Relaxed structures from a DFT study of acetic acid adsorbed on bare amorphous InGaZnO4

They can include metastable forms and reference structures, such as a clean host or a free molecule. Learned potentials proposed many of the starting structures, and made any amorphous part.

A slab (C2Ga12H10In12O53Zn12), relaxed in r2SCAN+rVV10 with the first 49 atoms held:
101
Lattice="10.829 0 0 0.3179 10.7511 0 0 0 32" pbc="T T F"
H 6.159 1.301 5.038
H 9.985 6.903 5
O 6.706 1.677 5.732
H 1.831 8.44 5.737
O 10.09 6.826 5.95
H 6.772 5.285 6.134
O 8.868 9.608 6.05
O 2.513 8.651 6.381
H 3.297 10.146 6.561
Zn 3.717 7.121 6.902
Zn 6.086 3.032 7.03
O 6.423 4.947 6.963
O 2.601 5.678 7.016
In 7.698 0.346 7.124
Zn 0.766 6.134 7.088
Ga 9.493 8.29 7.071
O 3.888 10.652 7.162
O 5.386 7.717 7.442
O 4.489 2.702 8.114
O 0.259 7.92 8.051
O 1.716 3.176 8.243
Zn 1.709 9.127 8.236
Ga 4.83 9.322 8.173
O 7.258 2.042 8.269
In 2.622 1.39 8.402
H 9.552 5.044 8.396
O 10.501 5.272 8.447
O 8.415 7.617 8.45
O 6.345 10.305 8.376
In 3.377 4.463 8.578
In 6.727 6.307 8.645
O 9.246 10.389 8.787
O 0.994 0.127 8.881
O 3.435 8.629 9.243
In 5.629 1.426 9.6
O 8.09 4.944 9.619
O 4.987 5.459 9.582
Ga 10.218 0.599 9.681
O 9.913 2.411 9.734
Zn 8.079 2.971 9.749
In 10.23 7.105 9.838
In 7.68 9.351 9.783
In 0.573 3.853 9.89
O 3.678 0.929 10.12
O 2.184 5.177 10.183
Zn 4.381 7.154 10.381
O 6.287 7.765 10.385
O 6.467 2.804 10.964
Zn 2.419 8.977 10.968
O 0.601 8.461 10.901
O 6.559 0.059 11.018
O 10.427 5.532 11.195
O 8.813 8.288 11.217
Zn 5.685 4.547 11.29
O 1.5 2.455 11.425
Ga 8.699 4.981 11.424
O 9.953 0.314 11.5
Ga 2.935 1.266 11.805
O 3.231 7.316 11.924
Ga 10.228 9.281 12.031
Ga 7.093 7.493 12.1
In 2.365 5.394 12.232
O 7.153 5.652 12.165
O 9.038 3.414 12.329
O 2.879 10.255 12.291
In 10.651 1.993 12.648
O 4.258 4.564 12.603
In 6.459 1.197 12.678
O 4.387 1.675 12.888
O 5.744 8.357 13.265
Zn 3.817 8.461 13.412
O 8.277 7.794 13.6
Ga 4.706 3.275 13.848
O 1.22 4.729 13.826
O 10.709 9.614 13.755
O 6.557 2.91 13.938
O 1.393 1.509 14.018
Zn 1.887 10.411 14.002
Ga 8.31 3.357 14.063
O 7.546 10.659 14.258
O 9.384 1.9 14.392
Ga 7.023 8.957 14.431
Zn 9.127 0.059 14.823
O 2.491 8.769 14.759
O 8.881 4.936 14.868
Ga 8.641 6.766 15.048
Zn 0.678 8.354 15.105
In 1.959 3.083 15.228
Ga 10.807 5.09 15.199
O 3.912 3.33 15.434
O 10.42 6.877 15.558
O 7.381 7.876 15.986
O 10.34 9.792 16.305
O 0.54 3.901 16.392
H 7.777 8.419 16.733
C 9.858 9.429 17.466
O 8.651 9.353 17.699
H 0.409 8.045 18.267
C 10.882 9.054 18.497
H 0.91 9.725 18.46
H 10.437 9.043 19.488

A slab (C2Ga12H10In12O53Zn12), relaxed in r2SCAN+rVV10 with the first 49 atoms held:
101
Lattice="10.829 0 0 0.3179 10.7511 0 0 0 32" pbc="T T F"
H 6.159 1.301 5.038
H 9.985 6.903 5
O 6.706 1.677 5.732
H 1.831 8.44 5.737
O 10.09 6.826 5.95
H 6.772 5.285 6.134
O 8.868 9.608 6.05
O 2.513 8.651 6.381
H 3.297 10.146 6.561
Zn 3.717 7.121 6.902
Zn 6.086 3.032 7.03
O 6.423 4.947 6.963
O 2.601 5.678 7.016
In 7.698 0.346 7.124
Zn 0.766 6.134 7.088
Ga 9.493 8.29 7.071
O 3.888 10.652 7.162
O 5.386 7.717 7.442
O 4.489 2.702 8.114
O 0.259 7.92 8.051
O 1.716 3.176 8.243
Zn 1.709 9.127 8.236
Ga 4.83 9.322 8.173
O 7.258 2.042 8.269
In 2.622 1.39 8.402
H 9.552 5.044 8.396
O 10.501 5.272 8.447
O 8.415 7.617 8.45
O 6.345 10.305 8.376
In 3.377 4.463 8.578
In 6.727 6.307 8.645
O 9.246 10.389 8.787
O 0.994 0.127 8.881
O 3.435 8.629 9.243
In 5.629 1.426 9.6
O 8.09 4.944 9.619
O 4.987 5.459 9.582
Ga 10.218 0.599 9.681
O 9.913 2.411 9.734
Zn 8.079 2.971 9.749
In 10.23 7.105 9.838
In 7.68 9.351 9.783
In 0.573 3.853 9.89
O 3.678 0.929 10.12
O 2.184 5.177 10.183
Zn 4.381 7.154 10.381
O 6.287 7.765 10.385
O 6.467 2.804 10.964
Zn 2.419 8.977 10.968
O 6.563 0.066 11.008
O 0.613 8.406 10.99
O 10.44 5.536 11.198
O 8.828 8.289 11.182
Zn 5.694 4.549 11.283
O 1.508 2.463 11.405
Ga 8.692 5.034 11.406
O 9.989 0.265 11.516
Ga 2.928 1.253 11.805
O 3.248 7.309 11.928
Ga 7.121 7.522 12.125
Ga 10.209 9.234 12.092
O 9.005 3.435 12.237
In 2.376 5.395 12.224
O 7.141 5.668 12.16
O 2.903 10.238 12.292
In 10.63 2.019 12.573
O 4.255 4.556 12.596
In 6.428 1.143 12.701
O 4.365 1.665 12.906
O 5.827 8.422 13.26
Zn 3.927 8.489 13.355
O 8.384 7.795 13.553
Ga 4.705 3.277 13.84
O 1.234 4.68 13.83
O 1.372 1.453 13.941
O 6.534 2.885 13.94
O 10.707 9.548 13.861
Ga 8.265 3.403 13.96
Zn 1.862 10.355 13.986
O 7.576 10.638 14.242
O 9.382 1.983 14.285
Ga 7.11 8.9 14.53
Zn 9.145 0.121 14.704
O 2.538 8.702 14.671
O 8.854 4.939 14.818
Zn 0.838 8.027 14.84
In 1.965 2.997 15.133
Ga 10.731 4.987 15.115
Ga 8.627 6.806 15.107
O 3.886 3.334 15.424
O 10.487 6.784 15.5
O 7.478 7.885 16.007
O 0.422 3.693 16.275
O 9.923 0.368 16.517
H 10.373 2.832 16.902
H 7.176 0.987 17.268
C 9.271 1.141 17.265
O 9.598 2.356 17.503
C 8.005 0.678 17.914
H 8.305 10.345 17.997
H 7.862 1.159 18.878

A slab (C2Ga12H10In12O53Zn12), relaxed in r2SCAN+rVV10 with the first 49 atoms held:
101
Lattice="10.829 0 0 0.3179 10.7511 0 0 0 32" pbc="T T F"
H 6.159 1.301 5.038
H 9.985 6.903 5
O 6.706 1.677 5.732
H 1.831 8.44 5.737
O 10.09 6.826 5.95
H 6.772 5.285 6.134
O 8.868 9.608 6.05
O 2.513 8.651 6.381
H 3.297 10.146 6.561
Zn 3.717 7.121 6.902
Zn 6.086 3.032 7.03
O 6.423 4.947 6.963
O 2.601 5.678 7.016
In 7.698 0.346 7.124
Zn 0.766 6.134 7.088
Ga 9.493 8.29 7.071
O 3.888 10.652 7.162
O 5.386 7.717 7.442
O 4.489 2.702 8.114
O 0.259 7.92 8.051
O 1.716 3.176 8.243
Zn 1.709 9.127 8.236
Ga 4.83 9.322 8.173
O 7.258 2.042 8.269
In 2.622 1.39 8.402
H 9.552 5.044 8.396
O 10.501 5.272 8.447
O 8.415 7.617 8.45
O 6.345 10.305 8.376
In 3.377 4.463 8.578
In 6.727 6.307 8.645
O 9.246 10.389 8.787
O 0.994 0.127 8.881
O 3.435 8.629 9.243
In 5.629 1.426 9.6
O 8.09 4.944 9.619
O 4.987 5.459 9.582
Ga 10.218 0.599 9.681
O 9.913 2.411 9.734
Zn 8.079 2.971 9.749
In 10.23 7.105 9.838
In 7.68 9.351 9.783
In 0.573 3.853 9.89
O 3.678 0.929 10.12
O 2.184 5.177 10.183
Zn 4.381 7.154 10.381
O 6.287 7.765 10.385
O 6.467 2.804 10.964
Zn 2.419 8.977 10.968
O 6.569 0.074 10.996
O 0.616 8.406 11.002
O 10.437 5.523 11.189
O 8.841 8.279 11.159
Zn 5.705 4.562 11.295
O 1.501 2.446 11.396
Ga 8.698 5.007 11.419
O 9.989 0.283 11.535
Ga 2.926 1.268 11.796
O 3.233 7.341 11.936
Ga 7.134 7.529 12.134
Ga 10.19 9.238 12.063
In 2.374 5.42 12.226
O 7.165 5.669 12.168
O 9.018 3.414 12.287
O 2.889 10.247 12.314
In 10.655 2.06 12.614
O 4.257 4.574 12.598
In 6.379 1.164 12.677
O 4.342 1.691 12.896
O 5.794 8.357 13.164
Zn 3.924 8.577 13.338
O 8.354 7.899 13.56
Ga 4.694 3.295 13.848
O 1.208 4.746 13.812
O 10.696 9.606 13.848
O 6.53 2.892 13.928
O 1.375 1.528 14
Ga 8.267 3.384 14.015
Zn 1.818 10.434 13.96
O 7.463 10.618 14.186
Zn 8.982 0.108 14.38
O 9.384 1.94 14.363
Ga 6.843 8.916 14.607
O 2.443 8.742 14.698
O 8.838 4.955 14.796
Zn 0.719 8.054 14.794
Ga 8.546 6.824 15.045
In 1.946 3.111 15.217
Ga 10.714 5.044 15.156
O 3.899 3.328 15.436
O 5.095 9.536 15.416
O 10.398 6.843 15.495
H 2.981 8.993 15.922
O 7.354 7.797 15.982
O 0.471 3.86 16.345
C 4.698 9.501 16.61
O 3.468 9.242 16.868
H 6.106 10.72 17.593
H 6.4 8.986 17.702
C 5.621 9.754 17.742
H 5.098 9.731 18.693

A slab (C2Ga12H10In12O53Zn12), relaxed in r2SCAN+rVV10 with the first 49 atoms held:
101
Lattice="10.829 0 0 0.3179 10.7511 0 0 0 32" pbc="T T F"
H 6.159 1.301 5.038
H 9.985 6.903 5
O 6.706 1.677 5.732
H 1.831 8.44 5.737
O 10.09 6.826 5.95
H 6.772 5.285 6.134
O 8.868 9.608 6.05
O 2.513 8.651 6.381
H 3.297 10.146 6.561
Zn 3.717 7.121 6.902
Zn 6.086 3.032 7.03
O 6.423 4.947 6.963
O 2.601 5.678 7.016
In 7.698 0.346 7.124
Zn 0.766 6.134 7.088
Ga 9.493 8.29 7.071
O 3.888 10.652 7.162
O 5.386 7.717 7.442
O 4.489 2.702 8.114
O 0.259 7.92 8.051
O 1.716 3.176 8.243
Zn 1.709 9.127 8.236
Ga 4.83 9.322 8.173
O 7.258 2.042 8.269
In 2.622 1.39 8.402
H 9.552 5.044 8.396
O 10.501 5.272 8.447
O 8.415 7.617 8.45
O 6.345 10.305 8.376
In 3.377 4.463 8.578
In 6.727 6.307 8.645
O 9.246 10.389 8.787
O 0.994 0.127 8.881
O 3.435 8.629 9.243
In 5.629 1.426 9.6
O 8.09 4.944 9.619
O 4.987 5.459 9.582
Ga 10.218 0.599 9.681
O 9.913 2.411 9.734
Zn 8.079 2.971 9.749
In 10.23 7.105 9.838
In 7.68 9.351 9.783
In 0.573 3.853 9.89
O 3.678 0.929 10.12
O 2.184 5.177 10.183
Zn 4.381 7.154 10.381
O 6.287 7.765 10.385
O 6.467 2.804 10.964
Zn 2.419 8.977 10.968
O 6.561 0.071 10.991
O 0.604 8.437 10.951
O 10.433 5.533 11.196
O 8.825 8.287 11.214
Zn 5.701 4.561 11.299
O 1.508 2.481 11.424
Ga 8.696 5.005 11.418
O 9.987 0.306 11.534
Ga 2.917 1.266 11.79
O 3.206 7.312 11.908
Ga 10.218 9.265 12.048
Ga 7.098 7.535 12.137
In 2.364 5.389 12.228
O 7.167 5.675 12.175
O 9.028 3.42 12.299
O 2.839 10.271 12.288
In 10.673 2.057 12.639
O 4.263 4.585 12.61
In 6.368 1.176 12.664
O 4.333 1.702 12.89
O 5.731 8.346 13.172
Zn 3.867 8.467 13.379
O 8.224 7.899 13.641
O 1.195 4.698 13.81
O 10.67 9.569 13.843
O 6.523 2.899 13.924
Ga 4.685 3.294 13.854
O 1.363 1.494 14.042
Ga 8.264 3.361 14.016
Zn 1.901 10.409 14.024
O 7.477 10.62 14.136
Zn 8.998 0.095 14.365
O 9.384 1.932 14.373
Ga 6.764 8.975 14.591
O 2.463 8.703 14.659
O 8.834 4.923 14.834
Zn 0.776 8.027 14.78
Ga 8.582 6.769 15.001
In 1.951 3.075 15.242
Ga 10.736 5.019 15.168
O 3.899 3.336 15.445
O 10.404 6.831 15.454
O 5.263 9.589 15.613
O 7.438 7.817 16.008
O 0.486 3.853 16.372
H 6.75 7.834 16.765
C 4.968 9.276 16.84
H 2.93 9.822 16.854
H 3.713 0.379 17.296
C 3.831 10.064 17.422
O 5.548 8.411 17.509
H 3.689 9.824 18.471

A slab (C2Ga12H10In12O53Zn12), relaxed in r2SCAN+rVV10 with the first 49 atoms held:
101
Lattice="10.829 0 0 0.3179 10.7511 0 0 0 32" pbc="T T F"
H 6.159 1.301 5.038
H 9.985 6.903 5
O 6.706 1.677 5.732
H 1.831 8.44 5.737
O 10.09 6.826 5.95
H 6.772 5.285 6.134
O 8.868 9.608 6.05
O 2.513 8.651 6.381
H 3.297 10.146 6.561
Zn 3.717 7.121 6.902
Zn 6.086 3.032 7.03
O 6.423 4.947 6.963
O 2.601 5.678 7.016
In 7.698 0.346 7.124
Zn 0.766 6.134 7.088
Ga 9.493 8.29 7.071
O 3.888 10.652 7.162
O 5.386 7.717 7.442
O 4.489 2.702 8.114
O 0.259 7.92 8.051
O 1.716 3.176 8.243
Zn 1.709 9.127 8.236
Ga 4.83 9.322 8.173
O 7.258 2.042 8.269
In 2.622 1.39 8.402
H 9.552 5.044 8.396
O 10.501 5.272 8.447
O 8.415 7.617 8.45
O 6.345 10.305 8.376
In 3.377 4.463 8.578
In 6.727 6.307 8.645
O 9.246 10.389 8.787
O 0.994 0.127 8.881
O 3.435 8.629 9.243
In 5.629 1.426 9.6
O 8.09 4.944 9.619
O 4.987 5.459 9.582
Ga 10.218 0.599 9.681
O 9.913 2.411 9.734
Zn 8.079 2.971 9.749
In 10.23 7.105 9.838
In 7.68 9.351 9.783
In 0.573 3.853 9.89
O 3.678 0.929 10.12
O 2.184 5.177 10.183
Zn 4.381 7.154 10.381
O 6.287 7.765 10.385
O 6.467 2.804 10.964
Zn 2.419 8.977 10.968
O 0.612 8.434 10.943
O 6.579 0.075 11.007
O 10.419 5.523 11.206
O 8.83 8.289 11.17
O 1.521 2.463 11.341
Zn 5.691 4.547 11.297
Ga 8.677 5.009 11.417
O 9.976 0.298 11.514
Ga 2.938 1.264 11.821
O 3.265 7.298 11.953
Ga 7.124 7.527 12.129
Ga 10.204 9.251 12.052
In 2.417 5.363 12.226
O 7.138 5.671 12.166
O 8.98 3.404 12.286
O 2.994 10.211 12.261
In 10.652 2.061 12.545
O 4.281 4.535 12.636
In 6.473 1.175 12.689
O 4.402 1.655 12.91
O 5.873 8.482 13.27
Zn 3.955 8.502 13.374
O 8.412 7.79 13.536
O 1.461 1.439 13.766
O 1.231 4.554 13.769
O 10.748 9.574 13.771
Ga 4.68 3.243 13.891
Zn 1.881 10.329 13.876
O 6.552 2.889 13.991
Ga 8.295 3.391 14.035
O 7.756 10.691 14.203
O 9.557 2.092 14.445
Ga 7.202 8.973 14.498
O 2.58 8.761 14.725
Zn 9.319 0.204 14.769
O 8.905 4.968 14.826
Ga 10.793 5.114 14.938
Zn 0.805 8.246 14.998
Ga 8.65 6.848 15.114
In 1.886 2.751 15.264
O 3.787 3.288 15.435
O 10.518 6.848 15.471
O 7.528 7.961 15.996
O 0.528 4 16.331
O 10.86 10.319 16.282
O 1.103 1.282 16.722
H 10.67 3.446 16.721
C 0.699 0.103 16.894
H 2.524 9.443 17.285
C 1.76 9.977 17.861
H 1.096 9.243 18.312
H 2.261 10.575 18.618

A slab (C2Ga12H10In12O53Zn12), relaxed in r2SCAN+rVV10 with the first 49 atoms held:
101
Lattice="10.829 0 0 0.3179 10.7511 0 0 0 32" pbc="T T F"
H 6.159 1.301 5.038
H 9.985 6.903 5
O 6.706 1.677 5.732
H 1.831 8.44 5.737
O 10.09 6.826 5.95
H 6.772 5.285 6.134
O 8.868 9.608 6.05
O 2.513 8.651 6.381
H 3.297 10.146 6.561
Zn 3.717 7.121 6.902
Zn 6.086 3.032 7.03
O 6.423 4.947 6.963
O 2.601 5.678 7.016
In 7.698 0.346 7.124
Zn 0.766 6.134 7.088
Ga 9.493 8.29 7.071
O 3.888 10.652 7.162
O 5.386 7.717 7.442
O 4.489 2.702 8.114
O 0.259 7.92 8.051
O 1.716 3.176 8.243
Zn 1.709 9.127 8.236
Ga 4.83 9.322 8.173
O 7.258 2.042 8.269
In 2.622 1.39 8.402
H 9.552 5.044 8.396
O 10.501 5.272 8.447
O 8.415 7.617 8.45
O 6.345 10.305 8.376
In 3.377 4.463 8.578
In 6.727 6.307 8.645
O 9.246 10.389 8.787
O 0.994 0.127 8.881
O 3.435 8.629 9.243
In 5.629 1.426 9.6
O 8.09 4.944 9.619
O 4.987 5.459 9.582
Ga 10.218 0.599 9.681
O 9.913 2.411 9.734
Zn 8.079 2.971 9.749
In 10.23 7.105 9.838
In 7.68 9.351 9.783
In 0.573 3.853 9.89
O 3.678 0.929 10.12
O 2.184 5.177 10.183
Zn 4.381 7.154 10.381
O 6.287 7.765 10.385
O 6.467 2.804 10.964
Zn 2.419 8.977 10.968
O 6.566 0.069 11
O 0.613 8.414 11
O 10.438 5.525 11.186
O 8.837 8.29 11.173
Zn 5.71 4.563 11.291
O 1.506 2.428 11.389
Ga 8.704 5.001 11.417
O 10.001 0.269 11.525
Ga 2.946 1.272 11.815
O 3.25 7.334 11.928
Ga 7.171 7.529 12.115
Ga 10.205 9.234 12.109
In 2.379 5.412 12.229
O 7.17 5.678 12.167
O 9.015 3.405 12.269
O 2.938 10.22 12.327
In 10.654 2.025 12.613
O 4.266 4.566 12.591
In 6.454 1.19 12.67
O 4.389 1.677 12.893
O 5.87 8.434 13.22
Zn 4.002 8.602 13.207
O 8.435 7.853 13.555
Ga 4.725 3.289 13.843
O 1.223 4.715 13.795
O 6.568 2.914 13.925
O 10.739 9.643 13.855
Zn 1.79 10.393 13.924
O 1.436 1.504 13.96
Ga 8.31 3.41 14.018
O 7.529 10.661 14.21
O 9.44 1.995 14.368
Ga 7.117 8.918 14.518
O 2.623 8.718 14.698
Zn 9.033 0.192 14.769
O 8.9 4.969 14.804
Ga 8.598 6.804 15.101
In 1.966 3.091 15.182
Ga 10.793 5.093 15.163
Zn 0.507 8.464 15.339
O 3.916 3.334 15.421
O 10.433 6.864 15.555
H 3.014 8.862 15.569
O 7.362 7.825 15.953
O 0.527 3.874 16.343
O 9.776 10.455 16.605
O 1.065 9.788 16.676
C 10.95 10.556 17.063
H 0.058 1.84 17.553
C 0.104 0.868 18.064
H 1.082 0.732 18.515
H 10.152 0.882 18.824

A slab (Ga12H6In12O51Zn12), relaxed in r2SCAN+rVV10 with the first 49 atoms held:
93
Lattice="10.829 0 0 0.3179 10.7511 0 0 0 28" pbc="T T F"
H 6.159 1.301 5.038
H 9.985 6.903 5
O 6.706 1.677 5.732
H 1.831 8.44 5.737
O 10.09 6.826 5.95
H 6.772 5.285 6.134
O 8.868 9.608 6.05
O 2.513 8.651 6.381
H 3.297 10.146 6.561
Zn 3.717 7.121 6.902
Zn 6.086 3.032 7.03
O 6.423 4.947 6.963
O 2.601 5.678 7.016
In 7.698 0.346 7.124
Zn 0.766 6.134 7.088
Ga 9.493 8.29 7.071
O 3.888 10.652 7.162
O 5.386 7.717 7.442
O 4.489 2.702 8.114
O 0.259 7.92 8.051
O 1.716 3.176 8.243
Zn 1.709 9.127 8.236
Ga 4.83 9.322 8.173
O 7.258 2.042 8.269
In 2.622 1.39 8.402
H 9.552 5.044 8.396
O 10.501 5.272 8.447
O 8.415 7.617 8.45
O 6.345 10.305 8.376
In 3.377 4.463 8.578
In 6.727 6.307 8.645
O 9.246 10.389 8.787
O 0.994 0.127 8.881
O 3.435 8.629 9.243
In 5.629 1.426 9.6
O 8.09 4.944 9.619
O 4.987 5.459 9.582
Ga 10.218 0.599 9.681
O 9.913 2.411 9.734
Zn 8.079 2.971 9.749
In 10.23 7.105 9.838
In 7.68 9.351 9.783
In 0.573 3.853 9.89
O 3.678 0.929 10.12
O 2.184 5.177 10.183
Zn 4.381 7.154 10.381
O 6.287 7.765 10.385
O 6.467 2.804 10.964
Zn 2.419 8.977 10.968
O 6.564 0.067 11.005
O 0.615 8.41 10.985
O 10.43 5.525 11.19
O 8.836 8.293 11.177
Zn 5.693 4.553 11.289
O 1.506 2.469 11.412
Ga 8.695 5.002 11.422
O 9.992 0.29 11.535
Ga 2.92 1.267 11.794
O 3.23 7.312 11.915
Ga 7.112 7.515 12.12
Ga 10.217 9.246 12.069
In 2.366 5.391 12.227
O 7.148 5.662 12.159
O 9.021 3.418 12.302
O 2.863 10.263 12.288
In 10.665 2.054 12.63
O 4.259 4.571 12.598
In 6.381 1.175 12.674
O 4.343 1.688 12.898
O 5.777 8.387 13.241
Zn 3.888 8.475 13.353
O 8.344 7.83 13.551
O 1.206 4.708 13.805
O 6.532 2.894 13.925
Ga 4.692 3.293 13.852
O 10.671 9.584 13.865
O 1.37 1.503 14.018
Ga 8.27 3.387 14.03
Zn 1.881 10.414 14.008
O 7.45 10.625 14.226
Zn 9.003 0.11 14.413
O 9.378 1.939 14.371
Ga 7.021 8.872 14.534
O 2.506 8.736 14.66
O 8.848 4.95 14.824
Zn 0.823 8.039 14.822
Ga 8.581 6.805 15.091
In 1.948 3.083 15.236
Ga 10.739 5.039 15.159
O 3.897 3.337 15.435
O 10.437 6.846 15.471
O 7.398 7.847 15.991
O 0.475 3.851 16.352
